Relaxed structures from a DFT study of these cases:
- W on Ga's site with added F near the interface of amorphous SiO2 on amorphous InGaZnO4 (model 2)
- W on Ga's site near the interface of amorphous SiO2 on amorphous InGaZnO4 (model 2)

They can include metastable forms and reference structures, such as a clean host or a free molecule. Learned potentials proposed many of the starting structures, and made any amorphous part.

A periodic cell (FGa19In20O150Si35WZn20, charge +2), relaxed in HSE06:
246
Lattice="11 0 0 0 11 0 0 0 26.7144" pbc="T T T"
O 6.956 1.292 0.044
In 0.105 9.025 -0.002
Zn 8.999 1.051 0.068
O 3.686 9.108 0.111
O 7.185 3.8 0.425
Zn 10.649 3.453 0.504
O 6.794 6.831 0.647
Zn 5.89 10.959 0.82
O 6.93 9.371 0.914
O 9.822 10.516 0.905
Ga 2.642 10.617 0.999
Zn 2.862 7.612 1.171
O 10.008 7.819 1.359
O 9.469 2.309 1.606
Zn 2.302 2.783 1.603
O 4.114 6.253 1.68
O 1.578 9.267 1.693
O 4.293 0.113 1.767
O 0.875 4.258 1.891
O 8.989 5.219 1.871
Zn 0.074 6.327 1.901
O 1.683 0.999 1.981
Zn 10.676 0.823 2.212
In 8.71 9.189 2.195
In 7.902 3.384 2.452
In 5.882 6.678 2.507
O 1.705 6.928 2.863
O 3.442 3.391 2.996
In 3.021 5.372 3.247
O 6.617 2.033 3.347
O 7.666 7.635 3.422
Ga 1.8 8.709 3.468
Ga 4.634 10.408 3.458
O 9.062 10.83 3.479
O 6.799 5.115 3.612
Ga 8.622 5.907 3.585
O 3.693 8.852 3.646
In 0.075 3.904 3.794
O 6.427 10.232 3.79
Zn 2.035 1.024 3.99
Zn 4.846 2.514 3.996
O 10.401 6.14 4.032
O 0.309 1.891 4.128
Ga 7.518 0.684 4.228
O 9.057 3.906 4.263
O 4.582 6.402 4.412
O 1.159 10.224 4.394
O 3.908 0.759 4.488
Zn 10.271 0.43 4.932
Zn 6.761 8.621 4.964
O 1.68 4.74 5.067
Ga 5.827 5.264 5.299
Ga 3.81 7.847 5.414
O 1.912 7.942 5.404
O 8.597 1.324 5.626
O 4.604 3.783 5.603
In 0.383 6.477 5.824
O 10.413 8.528 5.92
O 5.061 9.148 5.983
F 8.117 9.658 6.088
Ga 2.807 3.71 6.181
O 6.721 6.901 6.165
Ga 1.222 9.602 6.157
In 8.982 3.307 6.309
O 6.051 1.172 6.431
O 2.424 1.894 6.45
O 7.072 4.377 6.429
In 4.222 0.256 6.56
O 10.977 10.978 6.747
O 9.603 5.404 6.833
O 4.002 6.812 7.014
Ga 7.882 5.939 7.249
O 2.668 9.965 7.243
Zn 7.708 0.728 7.326
Zn 6.016 2.938 7.266
O 10.833 3.079 7.34
Ga 0.832 1.536 7.411
Zn 5.566 7.879 7.498
W 9.562 9.116 7.452
O 1.144 6.381 7.839
O 2.755 4.228 7.954
O 8.631 7.74 7.98
O 8.052 2.494 8.176
Zn 0.005 4.79 8.27
Ga 2.975 6.091 8.321
O 0.062 8.932 8.397
O 8.686 10.434 8.431
O 4.284 0.685 8.694
Zn 3.167 2.539 8.905
O 7.205 5.635 8.985
O 1.496 1.405 9.114
O 5.394 3.218 9.05
O 5.379 8.844 9.082
In 3.438 9.754 9.182
Ga 0.546 7.534 9.55
O 10.364 6.117 9.674
O 2.406 7.697 9.747
O 4.205 5.945 9.777
Ga 8.502 2.515 9.935
Ga 5.661 4.827 9.856
O 9.872 1.333 10.223
Ga 8.627 5.785 10.175
Zn 9.565 10.454 10.304
In 5.221 1.435 10.414
Ga 0.584 1.882 10.619
In 6.595 8.788 10.696
O 3.575 2.607 10.849
O 8.938 4.09 10.816
O 10.827 8.919 10.864
O 0.905 3.658 11.027
O 7.192 1.904 11.129
O 3.105 10.4 11.075
Ga 3.575 7.032 11.254
O 7.945 7.092 11.267
O 5.684 10.622 11.437
O 6.056 4.784 11.65
O 8.28 9.72 11.583
Ga 2.618 3.809 11.756
In 1.331 9.934 11.941
O 5.23 7.815 11.991
Zn 10.47 4.534 12.08
O 0.759 0.966 12.203
O 2.989 5.564 12.265
In 9.539 8.068 12.434
O 2.643 8.168 12.488
Zn 7.001 3.361 12.576
O 10.72 6.362 12.568
In 7.237 0.293 12.674
In 6.689 6.317 12.912
In 4.162 9.691 12.858
Zn 1.281 7.04 13.364
O 2.508 3.372 13.529
O 6.112 1.966 13.598
O 0.22 8.937 13.618
O 10.262 3.385 13.742
O 8.001 4.673 13.683
O 8.813 0.466 13.897
O 8.105 7.554 13.929
O 2.318 10.458 13.928
In 0.885 2.035 13.98
O 5.521 10.581 14.164
In 3.363 5.066 14.331
O 5.2 6.197 14.444
Si 9.105 4.025 14.709
Si 1.057 9.841 14.711
Si 5.503 1.081 14.823
O 0.053 0.062 15.107
O 2.059 6.501 15.149
O 4.032 1.565 15.249
Si 9.41 10.876 15.24
Si 8.077 8.047 15.482
O 8.997 9.349 15.504
O 8.283 2.945 15.573
O 3.941 8.21 15.621
Si 5.224 7.231 15.733
O 1.552 2.473 15.817
O 9.824 5.007 15.794
O 6.493 8.195 15.791
O 1.415 8.944 15.986
O 6.466 1.145 16.121
Si 2.467 7.739 16.147
Si 3.081 2.442 16.202
O 3.802 4.01 16.21
O 9.031 0.658 16.579
Si 7.879 1.771 16.598
O 8.617 7.082 16.619
O 5.063 6.23 16.982
Si 9.368 5.769 17.156
Si 4.643 4.749 17.463
O 3.168 1.947 17.713
O 2.575 7.402 17.694
O 5.945 3.904 17.783
O 8.343 4.893 18.017
O 7.859 2.286 18.112
O 10.552 6.226 18.145
O 0.746 0.797 18.426
Si 7.365 3.745 18.552
O 3.691 4.828 18.727
Si 2.014 1.773 18.826
Si 2.567 7.911 19.233
O 9.863 9.784 19.246
O 1.418 3.208 19.253
O 2.971 9.459 19.397
Si 10.851 0.052 19.569
Si 10.846 6.571 19.713
O 1.109 7.56 19.793
O 2.879 1.073 20.004
O 7.268 3.801 20.136
O 3.622 7.064 20.085
Si 3.796 5.478 20.216
O 9.923 1.138 20.352
O 9.674 7.436 20.428
O 0.121 5.164 20.475
Si 2.55 10.577 20.505
Si 1.253 4.014 20.644
Si 9.29 9 20.589
O 0.956 10.491 20.623
O 5.249 5.313 20.814
O 7.706 9.057 20.955
O 2.638 4.752 21.063
Si 6.485 4.471 21.367
O 0.954 2.88 21.748
Si 9.391 0.599 21.79
O 9.82 9.988 21.823
O 7.775 0.539 21.915
O 3.209 10.362 21.932
O 7.45 5.485 22.122
O 5.87 3.278 22.243
Si 7.277 10.003 22.227
O 5.692 9.844 22.323
O 10.034 1.528 22.939
Si 4.414 10.57 22.954
Si 0.46 2.273 23.141
O 4.812 1.096 23.252
O 9.701 5.019 23.339
O 8.886 7.411 23.309
Si 8.328 5.89 23.4
Si 5.278 2.594 23.539
O 7.897 9.715 23.715
O 1.405 1.22 23.951
O 3.943 3.345 24.12
O 0.509 3.483 24.202
O 1.022 6.008 24.293
Si 8.957 8.652 24.338
O 3.951 9.907 24.342
Si 10.839 4.91 24.447
O 6.429 2.705 24.682
O 7.528 5.601 24.744
O 3.305 7.348 24.832
O 10.394 9.155 24.798
Si 4.114 8.665 25.333
Si 2.15 6.355 25.393
O 5.7 8.341 25.416
Si 1.222 1.263 25.568
Si 3.475 3.49 25.645
O 8.29 8.119 25.758
O 2.857 4.954 25.906
O 10.241 4.915 25.977
O 10.784 1.771 26.102
O 2.333 2.407 26.187
O 1.62 10.821 26.171
Si 6.322 2.74 26.288
Si 6.865 8.195 26.491
O 4.732 3.039 26.607
In 8.297 5.556 26.604
O 1.415 7.098 26.633

A periodic cell (FGa19In20O150Si35WZn20, charge +1, net moment 1 μB), relaxed in HSE06:
246
Lattice="11 0 0 0 11 0 0 0 26.7144" pbc="T T T"
O 6.936 1.286 0.044
In 0.08 9.032 0.043
Zn 8.988 1.052 0.101
O 3.623 9.121 0.126
O 7.163 3.793 0.422
Zn 10.622 3.471 0.54
O 6.737 6.824 0.642
O 6.912 9.374 0.926
Zn 5.887 10.976 0.884
O 9.806 10.526 0.952
Ga 2.6 10.63 1.053
Zn 2.806 7.647 1.234
O 9.96 7.815 1.366
O 9.443 2.311 1.621
Zn 2.268 2.766 1.668
O 4.053 6.266 1.686
O 4.269 0.101 1.787
O 1.532 9.281 1.755
O 0.852 4.253 1.927
O 8.951 5.206 1.874
Zn 0.017 6.347 1.984
O 1.669 0.991 2.053
In 8.675 9.186 2.229
Zn 10.647 0.838 2.284
In 7.865 3.366 2.468
In 5.83 6.648 2.512
O 1.655 6.957 2.922
O 3.451 3.415 2.991
O 6.595 2.001 3.35
In 2.966 5.379 3.265
O 7.624 7.604 3.395
Ga 4.591 10.388 3.479
O 9.007 10.794 3.532
O 6.751 5.086 3.603
Ga 8.572 5.881 3.597
Ga 1.731 8.737 3.557
O 3.626 8.848 3.675
In 0.036 3.886 3.827
O 6.391 10.22 3.772
Zn 4.829 2.51 3.995
O 10.36 6.11 4.024
Zn 1.986 1.016 4.143
O 0.229 1.858 4.117
Ga 7.465 0.671 4.302
O 9.01 3.902 4.275
O 4.534 6.388 4.415
O 3.903 0.756 4.503
O 1.12 10.209 4.54
Zn 6.735 8.596 4.93
Zn 10.25 0.342 4.973
O 1.647 4.733 5.063
Ga 5.804 5.257 5.316
Ga 3.767 7.829 5.437
O 1.853 7.944 5.498
O 8.607 1.316 5.645
O 4.595 3.765 5.6
In 0.295 6.504 5.845
O 10.159 8.454 5.813
O 5.025 9.135 5.958
O 6.694 6.876 6.089
Ga 2.79 3.692 6.151
F 7.81 9.612 6.246
O 2.334 1.889 6.34
In 8.95 3.312 6.332
O 6.098 1.168 6.385
Ga 1.212 9.575 6.37
In 4.296 0.214 6.545
O 7.069 4.397 6.451
O 9.606 5.404 6.832
O 10.956 10.992 6.793
O 4.045 6.802 7.021
Ga 7.897 6.04 7.245
Zn 7.746 0.681 7.342
Zn 6.048 2.925 7.271
O 2.748 10.003 7.27
Ga 0.811 1.551 7.406
O 10.8 3.083 7.373
W 9.518 9.115 7.395
Zn 5.626 7.901 7.461
O 1.198 6.302 7.827
O 2.812 4.174 7.929
O 8.518 7.696 8.057
O 0.263 8.867 8.122
O 8.04 2.466 8.184
Zn 0.005 4.782 8.287
Ga 3.02 6.034 8.295
O 8.699 10.415 8.487
O 4.338 0.705 8.677
Zn 3.213 2.514 8.901
O 7.201 5.6 8.975
O 1.522 1.424 9.093
O 5.426 3.207 9.061
O 5.423 8.848 9.057
In 3.5 9.75 9.183
Ga 0.605 7.57 9.39
O 10.44 6.141 9.684
O 2.466 7.731 9.717
O 4.206 5.897 9.778
Ga 8.528 2.549 9.93
Ga 5.697 4.818 9.858
Ga 8.671 5.854 10.075
O 9.895 1.369 10.237
Zn 9.611 10.469 10.246
In 5.266 1.447 10.407
Ga 0.612 1.901 10.599
In 6.676 8.802 10.636
O 10.88 8.95 10.748
O 8.966 4.148 10.758
O 3.602 2.601 10.851
O 0.937 3.67 11.027
O 7.23 1.938 11.147
O 3.164 10.434 11.064
Ga 3.605 7.046 11.21
O 7.983 7.107 11.233
O 5.748 10.63 11.41
O 8.342 9.736 11.578
Ga 2.654 3.828 11.733
O 6.044 4.788 11.67
O 5.272 7.829 11.938
In 1.373 9.934 11.875
Zn 10.477 4.572 12.025
O 0.802 0.969 12.175
O 2.99 5.592 12.251
In 9.591 8.085 12.364
O 2.686 8.186 12.458
In 7.292 0.306 12.649
Zn 7.007 3.376 12.588
O 10.734 6.373 12.597
In 4.213 9.702 12.816
In 6.729 6.343 12.869
Zn 1.338 7.031 13.304
O 2.57 3.374 13.51
O 0.255 8.97 13.548
O 6.135 1.964 13.6
O 10.297 3.404 13.716
O 8.028 4.686 13.678
O 8.842 0.498 13.902
In 0.922 2.053 13.932
O 8.143 7.575 13.892
O 2.365 10.47 13.893
O 5.56 10.572 14.151
In 3.415 5.073 14.298
O 5.24 6.207 14.421
Si 9.138 4.027 14.688
Si 1.096 9.852 14.654
Si 5.54 1.066 14.816
O 0.093 0.064 15.083
O 2.105 6.5 15.117
Si 9.453 10.887 15.226
O 4.069 1.541 15.265
Si 8.12 8.052 15.445
O 8.309 2.943 15.546
O 9.027 9.364 15.486
O 3.983 8.21 15.625
Si 5.264 7.226 15.718
O 1.577 2.464 15.781
O 9.849 4.981 15.806
O 6.538 8.181 15.785
O 1.443 8.94 15.926
O 6.509 1.131 16.114
Si 2.497 7.741 16.112
Si 3.101 2.435 16.18
O 3.827 4.001 16.187
O 9.081 0.668 16.573
Si 7.918 1.773 16.577
O 8.68 7.093 16.582
O 5.098 6.213 16.962
Si 9.374 5.764 17.146
Si 4.652 4.741 17.445
O 3.159 1.961 17.703
O 2.574 7.41 17.666
O 5.931 3.877 17.808
O 8.305 4.924 17.997
O 7.894 2.303 18.09
O 10.543 6.197 18.166
O 0.742 0.798 18.423
Si 7.369 3.745 18.547
O 3.676 4.84 18.693
Si 2.012 1.775 18.817
Si 2.569 7.909 19.205
O 1.413 3.203 19.264
O 9.857 9.784 19.255
O 2.972 9.457 19.378
Si 10.849 0.052 19.567
Si 10.851 6.566 19.723
O 1.114 7.558 19.774
O 2.881 1.068 19.99
O 7.287 3.783 20.138
O 3.624 7.064 20.062
Si 3.805 5.477 20.185
O 9.927 1.139 20.355
O 9.687 7.439 20.443
O 0.141 5.168 20.5
Si 2.553 10.571 20.491
Si 9.294 9.002 20.604
O 0.959 10.485 20.612
Si 1.269 4.011 20.657
O 5.271 5.311 20.756
O 2.664 4.745 21.049
O 7.71 9.057 20.974
Si 6.485 4.465 21.356
Si 9.396 0.603 21.796
O 0.979 2.879 21.765
O 9.829 9.994 21.831
O 7.78 0.541 21.919
O 3.214 10.347 21.915
O 7.443 5.48 22.121
O 5.834 3.3 22.244
Si 7.277 10.008 22.244
O 5.692 9.853 22.343
O 10.037 1.54 22.937
Si 4.399 10.572 22.96
O 4.781 1.108 23.228
Si 0.464 2.281 23.159
O 9.693 5.026 23.345
O 8.86 7.412 23.321
Si 8.313 5.886 23.408
Si 5.246 2.603 23.542
O 7.898 9.724 23.728
O 1.391 1.223 23.98
O 3.913 3.345 24.136
O 0.505 3.497 24.206
O 0.999 6.022 24.321
O 3.919 9.918 24.345
Si 8.935 8.645 24.364
Si 10.822 4.918 24.466
O 6.402 2.696 24.679
O 7.511 5.587 24.746
O 3.277 7.361 24.846
O 10.368 9.143 24.834
Si 2.128 6.37 25.424
O 5.66 8.373 25.437
Si 4.071 8.685 25.357
Si 1.196 1.273 25.6
Si 3.449 3.494 25.667
O 8.245 8.106 25.765
O 2.837 4.962 25.918
O 10.21 4.912 25.985
O 10.755 1.791 26.109
O 2.307 2.414 26.212
O 1.582 10.834 26.213
Si 6.302 2.732 26.289
Si 6.826 8.2 26.51
O 4.715 3.036 26.609
In 8.265 5.561 26.62
O 1.392 7.116 26.658
